Relaxed structures: Fm-3m LiBr(100) on Fm-3m RbF(100)

5 cells of LiBr(100) on 5 of RbF(100), with [03-1] along [01-3]; the film is strained by +2.7% and +2.7% in the plane and −1.5% along its normal. The learned potential PET-MAD placed the film on the substrate, for up to three pairs of terminations. DFT then relaxed up to 6 Å on each side of the interface, with the rest of the substrate held and the rest of the film rigid, and the same atoms of each slab alone.

The interface (35 Br, 35 F, 35 Li and 35 Rb atoms), relaxed in r2SCAN+rVV10:
140
Lattice="3.9514 7.9028 0 -7.9028 3.9514 0 0 0 50.4" pbc="T T F"
Rb 0 0.001 7.073
F -1.976 1.975 7.126
Rb -3.951 3.952 7.073
Rb 0 3.952 7.073
F -5.927 5.926 7.126
F -1.976 5.927 7.126
F 1.975 5.926 7.126
Rb -3.951 7.904 7.073
Rb 0 7.904 7.073
F -1.976 9.878 7.126
F 0.001 0.005 9.848
F -3.951 3.956 9.848
F 0.001 3.956 9.848
F -3.951 7.907 9.848
F 0.001 7.907 9.848
Rb -1.966 1.984 9.878
Rb -5.917 5.936 9.878
Rb -1.966 5.936 9.878
Rb 1.985 5.936 9.878
Rb -1.966 9.887 9.878
Rb 0 0 12.673
F -1.976 1.976 12.673
Rb -3.951 3.951 12.673
Rb 0 3.951 12.673
F -5.927 5.927 12.673
F -1.976 5.927 12.673
F 1.976 5.927 12.673
Rb -3.951 7.903 12.673
Rb 0 7.903 12.673
F -1.976 9.879 12.673
F 0 0 15.467
Rb -1.976 1.976 15.467
F -3.951 3.951 15.467
F 0 3.951 15.467
Rb -5.927 5.927 15.467
Rb -1.976 5.927 15.467
Rb 1.976 5.927 15.467
F -3.951 7.903 15.467
F 0 7.903 15.467
Rb -1.976 9.879 15.467
Rb 0 0 18.261
F -1.976 1.976 18.261
Rb -3.951 3.951 18.261
Rb 0 3.951 18.261
F -5.927 5.927 18.261
F -1.976 5.927 18.261
F 1.976 5.927 18.261
Rb -3.951 7.903 18.261
Rb 0 7.903 18.261
F -1.976 9.879 18.261
Rb -1.955 1.986 21.044
F -3.939 3.948 21.026
Rb -5.938 5.906 21.019
Rb -1.984 5.94 21.045
Rb -1.95 9.859 21.027
F 0.028 3.987 21.126
Rb 1.981 5.918 21.072
F -3.982 7.924 21.102
F 0.048 7.868 21.134
F 3.927 7.856 21.099
F -5.926 5.926 23.698
F -1.972 9.883 23.713
F -1.967 1.96 23.755
Rb -3.943 3.952 23.791
F -1.961 5.932 23.76
Rb -0.029 3.911 23.939
Rb -7.852 3.979 23.895
Rb -3.917 7.858 23.908
Rb -0.034 7.941 23.948
F 2.03 5.888 24.623
Li 2.023 5.906 26.38
Br -6.059 6.796 27.123
Br -2.792 9.225 27.135
Br -3.662 3.709 27.236
Br -0.559 6.025 27.155
Br 2.598 8.49 27.158
Li -6.353 4.161 27.448
Li -3.18 6.525 27.427
Li -0.885 3.232 27.464
Li -0.16 8.985 27.488
Li -6.02 6.955 29.818
Li -2.978 9.246 29.831
Li -3.664 3.718 29.927
Br -6.448 4.08 29.949
Br 2.257 5.666 29.91
Li -0.408 6.042 29.852
Br -3.285 6.465 29.944
Li 2.628 8.331 29.86
Br -0.902 3.298 29.962
Br -0.111 8.82 29.969
Li -0.906 3.298 32.603
Br -3.672 3.693 32.603
Li -6.438 4.088 32.603
Li 2.255 5.669 32.603
Br -0.511 6.064 32.603
Li -3.277 6.459 32.603
Br -6.043 6.854 32.603
Br 2.65 8.435 32.603
Li -0.116 8.83 32.603
Br -2.882 9.225 32.603
Br -0.906 3.298 35.283
Li -3.672 3.693 35.283
Br -6.438 4.088 35.283
Br 2.255 5.669 35.283
Li -0.511 6.064 35.283
Br -3.277 6.459 35.283
Li -6.043 6.854 35.283
Li 2.65 8.435 35.283
Br -0.116 8.83 35.283
Li -2.882 9.225 35.283
Li -0.906 3.298 37.963
Br -3.672 3.693 37.963
Li -6.438 4.088 37.963
Li 2.255 5.669 37.963
Br -0.511 6.064 37.963
Li -3.277 6.459 37.963
Br -6.043 6.854 37.963
Br 2.65 8.435 37.963
Li -0.116 8.83 37.963
Br -2.882 9.225 37.963
Br -0.907 3.295 40.602
Br -6.439 4.085 40.602
Br 2.254 5.666 40.602
Br -3.278 6.456 40.602
Br -0.117 8.827 40.602
Li -3.657 3.702 40.682
Li -0.495 6.073 40.682
Li -6.028 6.864 40.682
Li 2.666 8.444 40.682
Li -2.866 9.234 40.682
Li -0.903 3.302 43.141
Li -6.435 4.093 43.141
Li 2.258 5.673 43.141
Li -3.274 6.464 43.141
Li -0.113 8.834 43.141
Br -3.67 3.691 43.358
Br -0.509 6.062 43.358
Br -6.041 6.852 43.358
Br 2.652 8.433 43.358
Br -2.88 9.223 43.358

The strained slab of Fm-3m LiBr(100) alone (35 Br and 35 Li atoms), relaxed in r2SCAN+rVV10:
70
Lattice="3.9514 7.9028 0 -7.9028 3.9514 0 0 0 30.24" pbc="T T F"
Br -3.671 3.689 7.045
Br -0.51 6.06 7.045
Br -6.042 6.851 7.045
Br 2.651 8.431 7.045
Br -2.881 9.221 7.045
Li -0.906 3.297 7.262
Li -6.438 4.087 7.262
Li 2.255 5.668 7.262
Li -3.277 6.458 7.262
Li -0.116 8.829 7.262
Li -3.671 3.692 9.721
Li -0.509 6.063 9.721
Li -6.042 6.853 9.721
Li 2.652 8.434 9.721
Li -2.88 9.224 9.721
Br -0.905 3.295 9.801
Br -6.437 4.085 9.801
Br 2.256 5.666 9.801
Br -3.276 6.456 9.801
Br -0.114 8.827 9.801
Li -0.906 3.296 12.44
Br -3.672 3.691 12.44
Li -6.438 4.087 12.44
Li 2.255 5.667 12.44
Br -0.511 6.062 12.44
Li -3.277 6.457 12.44
Br -6.043 6.853 12.44
Br 2.65 8.433 12.44
Li -0.116 8.828 12.44
Br -2.882 9.223 12.44
Br -0.906 3.296 15.12
Li -3.672 3.691 15.12
Br -6.438 4.087 15.12
Br 2.255 5.667 15.12
Li -0.511 6.062 15.12
Br -3.277 6.457 15.12
Li -6.043 6.853 15.12
Li 2.65 8.433 15.12
Br -0.116 8.828 15.12
Li -2.882 9.223 15.12
Li -0.906 3.296 17.8
Br -3.672 3.691 17.8
Li -6.438 4.087 17.8
Li 2.255 5.667 17.8
Br -0.511 6.062 17.8
Li -3.277 6.457 17.8
Br -6.043 6.853 17.8
Br 2.65 8.433 17.8
Li -0.116 8.828 17.8
Br -2.882 9.223 17.8
Br -0.907 3.293 20.439
Br -6.439 4.083 20.439
Br 2.254 5.664 20.439
Br -3.278 6.454 20.439
Br -0.117 8.825 20.439
Li -3.656 3.701 20.519
Li -0.495 6.072 20.519
Li -6.027 6.862 20.519
Li 2.666 8.442 20.519
Li -2.866 9.233 20.519
Li -0.903 3.301 22.978
Li -6.435 4.091 22.978
Li 2.258 5.672 22.978
Li -3.274 6.462 22.978
Li -0.113 8.833 22.978
Br -3.67 3.69 23.195
Br -0.509 6.061 23.195
Br -6.041 6.851 23.195
Br 2.652 8.431 23.195
Br -2.88 9.222 23.195
